Relaxed structures: Sb4O2S2TeSe

The Te and Se atoms of Sb4O2S2TeSe were arranged in different patterns on the sites that they share. All patterns used one cell of 20 atoms with 4 of these sites, and the atoms and the lattice relaxed.

Sb4O2S2TeSe (P1), relaxed in r2SCAN+D3(BJ) (VASP):
20
Lattice="-5.758 2.0504 0.0793 -0.0049 8.1883 -0.004 -3.4379 -2.0403 -10.0296" pbc="T T T"
O -6.485 0.009 -9.273
O -6.488 4.103 -9.275
Sb -6.158 2.056 -8.629
Sb -6.16 6.151 -8.631
Se -2.963 0.003 -8.075
Se -2.965 4.097 -8.077
Sb -3.006 2.047 -6.113
Sb -3.008 6.141 -6.115
S -6.335 4.101 -5.916
S -6.338 8.195 -5.918
S -2.821 0.004 -4.139
S -2.824 4.098 -4.141
Sb -6.141 2.055 -3.955
Sb -6.144 6.149 -3.957
Te -6.118 4.103 -1.781
Te -6.121 8.197 -1.783
Sb -3.138 2.047 -1.26
Sb -3.14 6.141 -1.262
O -2.827 4.096 -0.62
O -2.829 8.19 -0.622

Sb4O2S2TeSe (P1), relaxed in rev-vdW-DF2 (VASP):
20
Lattice="-5.7267 2.0617 0.1028 -0.0053 8.2322 -0.0053 -3.3771 -2.0495 -9.9966" pbc="T T T"
O -6.471 0.01 -9.229
O -6.473 4.126 -9.231
Sb -6.113 2.07 -8.563
Sb -6.115 6.186 -8.565
Se -3.011 0.004 -8.071
Se -3.014 4.12 -8.073
Sb -3.009 2.061 -6.086
Sb -3.012 6.177 -6.089
S -6.271 4.124 -5.905
S -6.273 8.24 -5.907
S -2.806 0.005 -4.082
S -2.809 4.121 -4.085
Sb -6.058 2.067 -3.923
Sb -6.061 6.183 -3.926
Te -5.982 4.127 -1.729
Te -5.985 8.243 -1.731
Sb -3.084 2.057 -1.279
Sb -3.086 6.173 -1.282
O -2.728 4.117 -0.616
O -2.731 8.233 -0.619

Sb4O2S2TeSe (P-1), P-1 order with 100% unlike pairs, relaxed in rev-vdW-DF2 (VASP):
{"group": "P-1", "cell": {"a": 6.091, "b": 8.228, "c": 10.735, "alpha": 100.84, "beta": 102.43, "gamma": 109.98}, "sites": [["O", "2i", 0.4247, 0.5893, 0.9311], ["O", "2i", 0.4298, 0.0903, 0.9321], ["S", "2i", 0.251, 0.4626, 0.5963], ["S", "2i", 0.2544, 0.9611, 0.5915], ["Sb", "2i", 0.1706, 0.1473, 0.3966], ["Sb", "2i", 0.1738, 0.6382, 0.3937], ["Sb", "2i", 0.4443, 0.8273, 0.8637], ["Sb", "2i", 0.4552, 0.3311, 0.8653], ["Se", "2i", 0.0527, 0.3116, 0.1957], ["Te", "2i", 0.0626, 0.8137, 0.1782]]}

Sb4O2S2TeSe (P-1), P-1 order with 100% unlike pairs, relaxed in HSE06+D3 (VASP):
{"group": "P-1", "cell": {"a": 6.15, "b": 8.187, "c": 10.918, "alpha": 101.08, "beta": 103.54, "gamma": 109.28}, "sites": [["O", "2i", 0.4387, 0.0916, 0.9328], ["O", "2i", 0.4447, 0.595, 0.9321], ["S", "2i", 0.2444, 0.4536, 0.5935], ["S", "2i", 0.2488, 0.9674, 0.5888], ["Sb", "2i", 0.1539, 0.6234, 0.3822], ["Sb", "2i", 0.1682, 0.1429, 0.4098], ["Sb", "2i", 0.455, 0.8297, 0.8684], ["Sb", "2i", 0.4558, 0.3304, 0.8694], ["Se", "2i", 0.0261, 0.3036, 0.2014], ["Te", "2i", 0.0511, 0.8076, 0.1849]]}

Sb4O2S2TeSe (P-1), P-1 order with 67% unlike pairs, relaxed in r2SCAN+D3(BJ) (VASP):
{"group": "P-1", "cell": {"a": 6.104, "b": 8.188, "c": 10.854, "alpha": 100.72, "beta": 103.37, "gamma": 109.8}, "sites": [["O", "2i", 0.4304, 0.8406, 0.9312], ["O", "2i", 0.4515, 0.3463, 0.933], ["S", "2i", 0.2503, 0.7106, 0.5955], ["S", "2i", 0.2504, 0.2099, 0.5881], ["Sb", "2i", 0.1656, 0.3984, 0.393], ["Sb", "2i", 0.1671, 0.8903, 0.4005], ["Sb", "2i", 0.4498, 0.5795, 0.867], ["Sb", "2i", 0.4643, 0.0846, 0.8694], ["Se", "2i", 0.0361, 0.5634, 0.1986], ["Te", "2i", 0.0529, 0.0582, 0.1858]]}

Sb4O2S2TeSe (P-1), P-1 order with 67% unlike pairs, relaxed in rev-vdW-DF2 (VASP):
{"group": "P-1", "cell": {"a": 6.085, "b": 8.233, "c": 10.802, "alpha": 100.73, "beta": 102.8, "gamma": 110.13}, "sites": [["O", "2i", 0.4173, 0.8375, 0.9311], ["O", "2i", 0.4404, 0.3431, 0.9323], ["S", "2i", 0.2537, 0.712, 0.5984], ["S", "2i", 0.2543, 0.213, 0.5912], ["Sb", "2i", 0.1727, 0.8903, 0.3992], ["Sb", "2i", 0.1737, 0.3998, 0.3946], ["Sb", "2i", 0.4422, 0.5771, 0.8641], ["Sb", "2i", 0.4592, 0.0828, 0.8664], ["Se", "2i", 0.053, 0.5674, 0.1965], ["Te", "2i", 0.0664, 0.0617, 0.1834]]}

Sb4O2S2TeSe (P-1), P-1 order with 67% unlike pairs, relaxed in HSE06+D3 (VASP):
{"group": "P-1", "cell": {"a": 6.147, "b": 8.187, "c": 10.964, "alpha": 100.63, "beta": 104.17, "gamma": 109.49}, "sites": [["O", "2i", 0.4355, 0.8418, 0.9321], ["O", "2i", 0.4507, 0.3464, 0.9331], ["S", "2i", 0.2475, 0.7122, 0.5951], ["S", "2i", 0.2483, 0.2033, 0.5889], ["Sb", "2i", 0.1569, 0.4012, 0.388], ["Sb", "2i", 0.1681, 0.8992, 0.4082], ["Sb", "2i", 0.4518, 0.5813, 0.8689], ["Sb", "2i", 0.4605, 0.0834, 0.87], ["Se", "2i", 0.0297, 0.5634, 0.2027], ["Te", "2i", 0.0526, 0.0603, 0.1898]]}
